Relaxed surfaces of InAu8Ag2 (C2/m)

Miller indices refer to the conventional cell with roughly a = 15.0 Å, b = 4.2 Å, c = 6.6 Å, beta = 105.3°. A slab's termination, or an adsorbate's site, needn't be the most stable one. Unless it was free, the lattice is the bulk crystal's, which may come from another functional.

A (51-1) slab with CO2H added as an adsorbate (8 Ag, 32 Au, 1 C, 1 H, 4 In and 2 O atoms), relaxed in RPBE with the first 22 atoms held:
48
Lattice="7.8817 0 0 0.4832 10.7695 0 0 0 21.7978" pbc="T T F"
In 5.037 5.555 5.719
Ag 3.375 0.696 5.901
Au 2.164 6.556 5.934
Au 4.455 8.462 5.948
Au 0.573 1.662 6.004
Au 5.641 2.643 5.985
Au 2.814 3.634 5.976
Au 7.893 4.566 6.003
Au 7.259 7.488 6.007
Au 1.657 9.448 5.995
Ag 6.718 10.426 5.979
Au 1.677 0.33 8.395
Au 6.742 1.314 8.383
Ag 3.921 2.282 8.357
Ag 1.114 3.312 8.421
In 2.769 8.136 8.418
Au 4.98 10.117 8.354
Au 6.166 4.286 8.463
Au 3.373 5.242 8.476
Au 0.533 6.205 8.521
Au 5.606 7.157 8.52
Au 7.762 9.135 8.478
Au 5.013 0.985 10.731
Au 2.226 1.95 10.766
Au 7.257 2.909 10.806
Au 4.488 3.859 10.826
In 0.002 0.005 10.89
Ag 1.647 4.845 10.856
Ag 6.733 5.878 10.922
Au 3.909 6.846 10.903
Au 3.317 9.777 10.887
Au 1.084 7.879 10.958
Au 6.143 8.814 10.95
Au 3.416 0.72 13.274
Au 0.595 1.611 13.298
Au 2.764 3.566 13.282
Au 7.838 4.506 13.294
Au 5.018 5.479 13.288
Au 2.23 6.405 13.255
Ag 4.464 8.469 13.325
Au 6.645 10.514 13.291
Ag 7.246 7.396 13.385
Au 1.651 9.36 13.495
In 5.624 2.616 13.693
C 1.488 9.318 15.611
H 2.847 10.649 15.636
O 0.702 8.599 16.176
O 2.318 10.146 16.292

A (51-1) slab with CO2H added as an adsorbate (8 Ag, 32 Au, 1 C, 1 H, 4 In and 2 O atoms), relaxed in RPBE with the first 22 atoms held:
48
Lattice="7.8817 0 0 0.4832 10.7695 0 0 0 21.7978" pbc="T T F"
In 5.037 5.555 5.719
Ag 3.375 0.696 5.901
Au 2.164 6.556 5.934
Au 4.455 8.462 5.948
Au 0.573 1.662 6.004
Au 5.641 2.643 5.985
Au 2.814 3.634 5.976
Au 7.893 4.566 6.003
Au 7.259 7.488 6.007
Au 1.657 9.448 5.995
Ag 6.718 10.426 5.979
Au 1.677 0.33 8.395
Au 6.742 1.314 8.383
Ag 3.921 2.282 8.357
Ag 1.114 3.312 8.421
In 2.769 8.136 8.418
Au 4.98 10.117 8.354
Au 6.166 4.286 8.463
Au 3.373 5.242 8.476
Au 0.533 6.205 8.521
Au 5.606 7.157 8.52
Au 7.762 9.135 8.478
Au 5.018 1.005 10.751
Au 2.235 1.945 10.76
Au 7.276 2.917 10.811
Ag 1.687 4.86 10.844
Au 3.356 9.759 10.811
In 7.863 0.038 10.88
Au 4.536 3.879 10.936
Au 1.111 7.836 10.87
Au 6.147 8.833 10.939
Ag 6.74 5.878 10.957
Au 3.994 6.772 11.032
Au 2.746 3.543 13.222
Au 7.876 4.46 13.227
Au 3.394 0.691 13.3
Au 2.101 6.518 13.276
Ag 4.376 8.587 13.324
Au 1.588 9.489 13.299
Au 0.578 1.57 13.405
Ag 7.257 7.5 13.362
Au 6.672 10.435 13.394
Au 4.935 5.626 13.508
In 5.641 2.52 13.751
C 5.175 5.069 15.536
O 5.402 3.909 15.882
H 4.841 6.851 16.089
O 5.031 5.995 16.515

A (51-1) slab (8 Ag, 32 Au and 4 In atoms), relaxed in RPBE with the first 22 atoms held:
44
Lattice="7.8817 0 0 0.4832 10.7695 0 0 0 21.7978" pbc="T T F"
In 5.037 5.555 5.719
Ag 3.375 0.696 5.901
Au 2.164 6.556 5.934
Au 4.455 8.462 5.948
Au 0.573 1.662 6.004
Au 5.641 2.643 5.985
Au 2.814 3.634 5.976
Au 7.893 4.566 6.003
Au 7.259 7.488 6.007
Au 1.657 9.448 5.995
Ag 6.718 10.426 5.979
Au 1.677 0.33 8.395
Au 6.742 1.314 8.383
Ag 3.921 2.282 8.357
Ag 1.114 3.312 8.421
In 2.769 8.136 8.418
Au 4.98 10.117 8.354
Au 6.166 4.286 8.463
Au 3.373 5.242 8.476
Au 0.533 6.205 8.521
Au 5.606 7.157 8.52
Au 7.762 9.135 8.478
Au 5.025 1.008 10.779
Au 2.214 1.954 10.782
Au 7.261 2.914 10.825
Au 4.468 3.865 10.829
Au 3.347 9.792 10.821
In 7.863 0.025 10.882
Ag 1.639 4.857 10.875
Ag 6.707 5.876 10.936
Au 3.892 6.86 10.913
Au 1.065 7.836 10.898
Au 6.136 8.827 10.946
Au 3.375 0.65 13.304
Au 2.736 3.597 13.286
Au 7.817 4.511 13.309
Au 4.98 5.523 13.298
Au 2.169 6.506 13.292
Ag 4.386 8.505 13.329
Au 1.57 9.47 13.323
Au 0.6 1.585 13.374
Ag 7.25 7.461 13.393
Au 6.663 10.467 13.367
In 5.58 2.61 13.588

A (51-1) slab with CO2H added as an adsorbate (8 Ag, 32 Au, 1 C, 1 H, 4 In and 2 O atoms), relaxed in RPBE with the first 22 atoms held:
48
Lattice="7.8817 0 0 0.4832 10.7695 0 0 0 21.7978" pbc="T T F"
In 5.037 5.555 5.719
Ag 3.375 0.696 5.901
Au 2.164 6.556 5.934
Au 4.455 8.462 5.948
Au 0.573 1.662 6.004
Au 5.641 2.643 5.985
Au 2.814 3.634 5.976
Au 7.893 4.566 6.003
Au 7.259 7.488 6.007
Au 1.657 9.448 5.995
Ag 6.718 10.426 5.979
Au 1.677 0.33 8.395
Au 6.742 1.314 8.383
Ag 3.921 2.282 8.357
Ag 1.114 3.312 8.421
In 2.769 8.136 8.418
Au 4.98 10.117 8.354
Au 6.166 4.286 8.463
Au 3.373 5.242 8.476
Au 0.533 6.205 8.521
Au 5.606 7.157 8.52
Au 7.762 9.135 8.478
In 0.004 0.041 10.834
Au 5.041 1.037 10.829
Au 2.23 1.954 10.816
Au 7.278 2.939 10.794
Au 4.482 3.882 10.822
Ag 1.629 4.866 10.857
Ag 6.715 5.883 10.932
Au 3.903 6.85 10.906
Au 1.078 7.835 10.888
Au 6.148 8.821 10.933
Au 3.376 9.809 10.857
Au 2.748 3.635 13.222
Au 3.455 0.733 13.294
Au 0.556 1.626 13.345
Au 7.812 4.522 13.323
Au 5.009 5.482 13.302
Au 2.198 6.509 13.275
Ag 4.428 8.487 13.303
Au 1.612 9.487 13.27
Au 6.737 10.463 13.288
Ag 7.278 7.456 13.38
In 5.666 2.626 13.862
O 3.543 0.802 15.782
O 5.182 2.392 16.029
C 4.292 1.563 16.442
H 4.184 1.529 17.549

A (51-1) slab with CO2H added as an adsorbate (8 Ag, 32 Au, 1 C, 1 H, 4 In and 2 O atoms), relaxed in RPBE with the first 22 atoms held:
48
Lattice="7.8817 0 0 0.4832 10.7695 0 0 0 21.7978" pbc="T T F"
In 5.037 5.555 5.719
Ag 3.375 0.696 5.901
Au 2.164 6.556 5.934
Au 4.455 8.462 5.948
Au 0.573 1.662 6.004
Au 5.641 2.643 5.985
Au 2.814 3.634 5.976
Au 7.893 4.566 6.003
Au 7.259 7.488 6.007
Au 1.657 9.448 5.995
Ag 6.718 10.426 5.979
Au 1.677 0.33 8.395
Au 6.742 1.314 8.383
Ag 3.921 2.282 8.357
Ag 1.114 3.312 8.421
In 2.769 8.136 8.418
Au 4.98 10.117 8.354
Au 6.166 4.286 8.463
Au 3.373 5.242 8.476
Au 0.533 6.205 8.521
Au 5.606 7.157 8.52
Au 7.762 9.135 8.478
Au 2.221 1.964 10.746
Au 5.048 1.015 10.817
Au 7.266 2.929 10.805
Au 4.473 3.866 10.814
Au 3.351 9.767 10.787
In 7.856 0.013 10.887
Ag 1.636 4.846 10.879
Ag 6.705 5.868 10.932
Au 3.902 6.826 10.916
Au 1.057 7.814 10.905
Au 6.139 8.825 10.976
Au 3.324 0.672 13.193
Au 0.565 1.631 13.295
Au 2.785 3.58 13.285
Au 7.811 4.481 13.317
Au 5 5.48 13.317
Au 2.171 6.465 13.282
Ag 4.365 8.47 13.298
Au 1.581 9.472 13.279
Au 6.63 10.504 13.343
Ag 7.257 7.426 13.377
In 5.579 2.633 13.865
O 6.386 10.602 15.798
O 5.573 2.095 16.037
C 5.728 0.89 16.454
H 5.705 0.787 17.562
